Relaxed structures from a DFT study of N2H4 adsorbed on amorphous Al2O3 with 7.2 OH per nm²

They can include metastable forms and reference structures, such as a clean host or a free molecule. Learned potentials proposed many of the starting structures, and made any amorphous part.

A slab (Al36H18N2O61), relaxed in r2SCAN+rVV10 with the first 52 atoms held:
117
Lattice="10.3634 0 0 -0.0736 10.699 0 0 0 29" pbc="T T F"
H 0.559 4.656 5
H 9.607 0.713 5.199
H 5.632 10.403 5.731
O 0.467 5.129 5.829
O 9.748 10.666 5.761
H 9.216 6.821 6.071
O 5.081 10.394 6.52
H 5.85 3.325 6.611
H 1.074 0.032 6.696
O 8.667 6.339 6.703
O 9.895 2.857 6.856
O 7.309 9.059 6.923
O 7.394 1.112 7.008
O 5.21 2.731 7.013
O 2.407 3.369 7.13
Al 9.449 4.684 7.081
Al 1.776 5.05 7.104
O 2.843 6.349 7.106
Al 8.641 10.293 7.097
O 1.708 0.529 7.281
Al 1.059 2.227 7.485
Al 5.694 1.061 7.626
O 7.882 4.029 7.639
O 9.609 8.793 7.656
Al 8.473 2.212 7.85
Al 5.698 9.097 7.78
Al 8.071 7.673 7.858
O 3.776 9.044 8.201
Al 3.864 3.176 8.336
O 0.419 4.942 8.326
O 9.387 0.712 8.424
Al 3.141 7.388 8.432
O 4.031 1.361 8.509
O 6.329 7.542 8.528
Al 2.936 10.63 8.5
O 5.972 10.427 8.972
Al 6.879 4.149 9.114
O 0.801 2.328 9.245
O 5.134 4.168 9.174
Al 10.305 8.272 9.16
O 1.593 7.613 9.329
O 9.011 7.104 9.36
O 7.605 2.534 9.503
O 2.728 4.054 9.619
Al 0.226 0.58 9.739
O 4.096 6.629 9.674
Al 0.954 4.024 9.782
O 1.936 10.629 9.955
O 7.274 5.504 10.122
Al 5.875 6.843 10.183
O 9.971 9.604 10.252
Al 4.009 4.947 10.604
Al 5.893 10.117 10.644
Al 8.885 5.943 10.723
O 10.047 4.547 10.952
Al 8.025 1.816 11.084
Al 1.993 7.263 11.079
O 9.749 1.322 11.216
O 6.374 8.447 11.215
O 4.393 10.536 11.501
O 6.885 0.562 11.58
O 2.483 5.646 11.568
O 5.237 5.971 11.614
O 4.518 3.551 11.744
O 0.269 7.416 11.653
Al 2.558 10.393 11.683
Al 10.097 9.118 11.897
O 2.746 8.529 12.056
O 7.665 3.126 12.181
O 2.314 1.423 12.334
O 8.601 5.931 12.542
O 0.888 10.217 12.528
Al 0.406 1.195 12.713
Al 6.026 3.336 12.74
Al 3.505 2.586 12.827
Al 9.623 4.362 12.809
Al 7.072 8.489 12.902
Al 5.364 0.237 13.036
O 8.82 8.617 12.962
O 0.294 2.908 13.345
Al 2.27 5.347 13.308
Al 5.148 6.145 13.312
Al 9.956 7.015 13.435
O 5.089 1.916 13.494
O 0.55 5.49 13.527
H 1.228 3.25 13.645
O 2.645 3.735 13.809
O 6.636 10.001 13.801
O 9.428 0.902 13.946
O 6.016 4.694 13.879
O 3.505 6.558 13.877
O 6.483 7.148 13.868
Al 2.861 8.326 13.923
O 3.912 9.972 13.909
O 1.002 8.028 14.148
Al 7.615 5.608 14.326
O 8.672 4.124 14.366
Al 8.042 10.679 14.681
Al 9.225 2.51 14.868
H 3.931 10.046 14.878
O 8.936 6.795 14.961
H 0.829 8.361 15.036
H 8.665 7.662 15.329
O 7.677 1.593 15.411
O 3.026 8.595 15.69
H 5.618 4.143 15.813
O 8.472 9.44 15.83
H 7.029 1.982 16.005
O 10.183 2.529 16.302
H 0.607 3.071 16.335
N 7.094 5.354 16.313
H 2.936 7.84 16.27
N 6.268 4.203 16.594
H 9.036 9.707 16.558
H 6.699 6.214 16.691
H 7.996 5.207 16.756
H 5.749 4.358 17.451

A slab (Al36H18N2O61), relaxed in r2SCAN+rVV10 with the first 52 atoms held:
117
Lattice="10.3634 0 0 -0.0736 10.699 0 0 0 29" pbc="T T F"
H 0.559 4.656 5
H 9.607 0.713 5.199
H 5.632 10.403 5.731
O 0.467 5.129 5.829
O 9.748 10.666 5.761
H 9.216 6.821 6.071
O 5.081 10.394 6.52
H 5.85 3.325 6.611
H 1.074 0.032 6.696
O 8.667 6.339 6.703
O 9.895 2.857 6.856
O 7.309 9.059 6.923
O 7.394 1.112 7.008
O 5.21 2.731 7.013
O 2.407 3.369 7.13
Al 9.449 4.684 7.081
Al 1.776 5.05 7.104
O 2.843 6.349 7.106
Al 8.641 10.293 7.097
O 1.708 0.529 7.281
Al 1.059 2.227 7.485
Al 5.694 1.061 7.626
O 7.882 4.029 7.639
O 9.609 8.793 7.656
Al 8.473 2.212 7.85
Al 5.698 9.097 7.78
Al 8.071 7.673 7.858
O 3.776 9.044 8.201
Al 3.864 3.176 8.336
O 0.419 4.942 8.326
O 9.387 0.712 8.424
Al 3.141 7.388 8.432
O 4.031 1.361 8.509
O 6.329 7.542 8.528
Al 2.936 10.63 8.5
O 5.972 10.427 8.972
Al 6.879 4.149 9.114
O 0.801 2.328 9.245
O 5.134 4.168 9.174
Al 10.305 8.272 9.16
O 1.593 7.613 9.329
O 9.011 7.104 9.36
O 7.605 2.534 9.503
O 2.728 4.054 9.619
Al 0.226 0.58 9.739
O 4.096 6.629 9.674
Al 0.954 4.024 9.782
O 1.936 10.629 9.955
O 7.274 5.504 10.122
Al 5.875 6.843 10.183
O 9.971 9.604 10.252
Al 4.009 4.947 10.604
Al 5.898 10.127 10.644
Al 8.884 5.937 10.72
O 10.043 4.542 10.953
Al 8.035 1.82 11.085
Al 1.995 7.264 11.077
O 9.756 1.322 11.219
O 6.375 8.447 11.192
O 4.395 10.537 11.499
O 6.897 0.567 11.576
O 2.474 5.644 11.562
O 5.237 5.972 11.615
O 0.274 7.431 11.665
Al 2.558 10.391 11.686
O 4.528 3.554 11.751
Al 10.093 9.131 11.896
O 2.753 8.528 12.049
O 7.691 3.126 12.2
O 2.312 1.427 12.327
O 8.601 5.938 12.54
O 0.892 10.215 12.532
Al 0.413 1.196 12.718
Al 3.505 2.589 12.825
Al 6.038 3.334 12.757
Al 9.599 4.354 12.817
Al 7.067 8.48 12.868
Al 5.337 0.229 13.045
O 8.812 8.65 12.963
Al 2.263 5.343 13.304
Al 5.153 6.121 13.319
O 0.271 2.903 13.37
Al 9.979 7.016 13.428
O 5.088 1.912 13.496
O 0.541 5.478 13.521
H 1.214 3.254 13.657
O 2.62 3.726 13.794
O 6.485 7.152 13.847
O 6.604 9.973 13.778
O 9.431 0.885 13.948
O 6.036 4.688 13.889
O 3.51 6.543 13.859
Al 2.873 8.308 13.912
O 3.869 9.993 13.903
O 1.031 8.015 14.164
Al 7.614 5.637 14.328
O 8.655 4.137 14.404
Al 8.041 10.63 14.619
Al 9.187 2.497 14.862
O 8.962 6.821 14.941
H 3.868 10.03 14.878
H 0.964 8.101 15.124
O 7.612 1.545 15.325
H 8.696 7.692 15.306
O 3.054 8.518 15.693
O 8.394 9.418 15.827
H 6.862 1.786 15.865
H 6.506 7.51 16.168
H 3.486 7.801 16.159
O 10.066 2.468 16.344
N 7.01 5.583 16.288
H 6.449 4.75 16.432
H 0.45 3.052 16.464
H 9.025 9.669 16.506
N 6.224 6.711 16.73
H 7.877 5.484 16.813
H 6.449 6.918 17.697

A slab (Al36H18N2O61), relaxed in r2SCAN+rVV10 with the first 52 atoms held:
117
Lattice="10.3634 0 0 -0.0736 10.699 0 0 0 29" pbc="T T F"
H 0.559 4.656 5
H 9.607 0.713 5.199
H 5.632 10.403 5.731
O 0.467 5.129 5.829
O 9.748 10.666 5.761
H 9.216 6.821 6.071
O 5.081 10.394 6.52
H 5.85 3.325 6.611
H 1.074 0.032 6.696
O 8.667 6.339 6.703
O 9.895 2.857 6.856
O 7.309 9.059 6.923
O 7.394 1.112 7.008
O 5.21 2.731 7.013
O 2.407 3.369 7.13
Al 9.449 4.684 7.081
Al 1.776 5.05 7.104
O 2.843 6.349 7.106
Al 8.641 10.293 7.097
O 1.708 0.529 7.281
Al 1.059 2.227 7.485
Al 5.694 1.061 7.626
O 7.882 4.029 7.639
O 9.609 8.793 7.656
Al 8.473 2.212 7.85
Al 5.698 9.097 7.78
Al 8.071 7.673 7.858
O 3.776 9.044 8.201
Al 3.864 3.176 8.336
O 0.419 4.942 8.326
O 9.387 0.712 8.424
Al 3.141 7.388 8.432
O 4.031 1.361 8.509
O 6.329 7.542 8.528
Al 2.936 10.63 8.5
O 5.972 10.427 8.972
Al 6.879 4.149 9.114
O 0.801 2.328 9.245
O 5.134 4.168 9.174
Al 10.305 8.272 9.16
O 1.593 7.613 9.329
O 9.011 7.104 9.36
O 7.605 2.534 9.503
O 2.728 4.054 9.619
Al 0.226 0.58 9.739
O 4.096 6.629 9.674
Al 0.954 4.024 9.782
O 1.936 10.629 9.955
O 7.274 5.504 10.122
Al 5.875 6.843 10.183
O 9.971 9.604 10.252
Al 4.009 4.947 10.604
Al 5.897 10.125 10.644
Al 8.884 5.937 10.72
O 10.041 4.541 10.953
Al 8.032 1.822 11.087
Al 1.998 7.266 11.078
O 9.753 1.324 11.215
O 6.376 8.448 11.196
O 4.395 10.536 11.5
O 6.891 0.569 11.579
O 2.477 5.646 11.562
O 5.239 5.97 11.609
O 0.275 7.429 11.661
Al 2.558 10.393 11.687
O 4.529 3.558 11.756
Al 10.096 9.129 11.898
O 2.755 8.528 12.056
O 7.691 3.128 12.206
O 2.311 1.429 12.325
O 8.601 5.941 12.539
O 0.89 10.22 12.532
Al 0.409 1.201 12.713
Al 3.505 2.588 12.826
Al 6.037 3.336 12.768
Al 9.587 4.355 12.82
Al 7.068 8.478 12.875
Al 5.351 0.233 13.039
O 8.815 8.647 12.966
Al 2.262 5.338 13.301
Al 5.151 6.119 13.308
O 0.267 2.906 13.37
Al 9.974 7.01 13.422
O 5.087 1.911 13.494
O 0.541 5.478 13.519
H 1.208 3.255 13.658
O 2.619 3.724 13.796
O 6.473 7.152 13.848
O 6.616 9.976 13.784
O 9.42 0.893 13.936
O 6.029 4.691 13.9
O 3.508 6.538 13.864
Al 2.881 8.312 13.921
O 3.882 9.99 13.906
O 1.028 8.02 14.155
O 8.651 4.14 14.414
Al 7.606 5.645 14.363
Al 8.049 10.63 14.63
Al 9.189 2.498 14.866
O 8.966 6.824 14.941
H 3.889 10.081 14.874
H 0.862 8.289 15.065
H 8.711 7.701 15.296
O 7.622 1.537 15.354
O 3.114 8.547 15.684
O 8.446 9.425 15.837
H 6.992 1.729 16.047
O 10.079 2.452 16.34
N 6.966 5.645 16.294
H 5.746 7.22 16.252
H 2.977 7.81 16.277
H 6.23 4.957 16.434
H 0.444 3.055 16.483
H 9.037 9.713 16.537
H 7.209 7.57 16.767
H 7.734 5.342 16.89
N 6.462 6.888 16.899

A slab (Al36H18N2O61), relaxed in r2SCAN+rVV10 with the first 52 atoms held:
117
Lattice="10.3634 0 0 -0.0736 10.699 0 0 0 29" pbc="T T F"
H 0.559 4.656 5
H 9.607 0.713 5.199
H 5.632 10.403 5.731
O 0.467 5.129 5.829
O 9.748 10.666 5.761
H 9.216 6.821 6.071
O 5.081 10.394 6.52
H 5.85 3.325 6.611
H 1.074 0.032 6.696
O 8.667 6.339 6.703
O 9.895 2.857 6.856
O 7.309 9.059 6.923
O 7.394 1.112 7.008
O 5.21 2.731 7.013
O 2.407 3.369 7.13
Al 9.449 4.684 7.081
Al 1.776 5.05 7.104
O 2.843 6.349 7.106
Al 8.641 10.293 7.097
O 1.708 0.529 7.281
Al 1.059 2.227 7.485
Al 5.694 1.061 7.626
O 7.882 4.029 7.639
O 9.609 8.793 7.656
Al 8.473 2.212 7.85
Al 5.698 9.097 7.78
Al 8.071 7.673 7.858
O 3.776 9.044 8.201
Al 3.864 3.176 8.336
O 0.419 4.942 8.326
O 9.387 0.712 8.424
Al 3.141 7.388 8.432
O 4.031 1.361 8.509
O 6.329 7.542 8.528
Al 2.936 10.63 8.5
O 5.972 10.427 8.972
Al 6.879 4.149 9.114
O 0.801 2.328 9.245
O 5.134 4.168 9.174
Al 10.305 8.272 9.16
O 1.593 7.613 9.329
O 9.011 7.104 9.36
O 7.605 2.534 9.503
O 2.728 4.054 9.619
Al 0.226 0.58 9.739
O 4.096 6.629 9.674
Al 0.954 4.024 9.782
O 1.936 10.629 9.955
O 7.274 5.504 10.122
Al 5.875 6.843 10.183
O 9.971 9.604 10.252
Al 4.009 4.947 10.604
Al 8.885 5.94 10.698
Al 5.937 10.135 10.661
O 10.06 4.563 10.965
Al 8.048 1.799 11.069
Al 1.972 7.262 11.082
O 9.786 1.369 11.192
O 6.34 8.419 11.179
O 7.136 0.403 11.505
O 4.431 10.539 11.541
O 2.45 5.633 11.56
O 5.23 5.95 11.614
O 0.257 7.448 11.694
Al 2.553 10.378 11.737
O 4.497 3.563 11.783
Al 10.052 9.146 11.895
O 2.755 8.497 12.064
O 7.59 3.054 12.2
O 2.265 1.456 12.275
O 8.614 5.947 12.51
O 0.858 10.223 12.538
Al 0.396 1.214 12.683
Al 3.446 2.598 12.807
Al 5.985 3.294 12.801
Al 9.698 4.411 12.816
Al 7.011 8.519 12.845
O 8.766 8.661 12.968
Al 5.085 0.167 13.203
O 0.271 2.925 13.346
Al 2.256 5.34 13.3
Al 5.114 6.12 13.313
O 4.991 1.891 13.528
Al 9.958 7.085 13.494
O 0.551 5.556 13.566
H 1.223 3.249 13.679
O 2.578 3.72 13.812
O 6.465 7.142 13.786
O 6.444 9.972 13.787
O 3.43 10.167 13.829
O 9.374 0.909 13.89
O 6.037 4.7 13.919
O 3.474 6.527 13.862
Al 2.824 8.313 13.941
Al 7.625 5.647 14.071
O 0.976 8.099 14.246
O 8.653 4.17 14.332
Al 7.949 10.666 14.549
H 2.913 10.641 14.571
Al 9.114 2.51 14.761
O 8.82 6.769 14.943
H 0.729 8.742 14.94
O 7.52 1.605 15.212
H 8.511 7.619 15.324
H 1.264 1.268 15.716
O 3.324 8.451 15.651
O 8.43 9.49 15.733
N 1.971 0.529 15.815
H 6.834 1.851 15.831
H 3.443 7.601 16.078
H 9.315 9.663 16.079
O 10.127 2.437 16.178
N 1.197 10.094 16.39
H 2.636 0.894 16.497
H 0.043 3.275 16.548
H 1.924 9.375 16.498
H 0.844 10.351 17.31
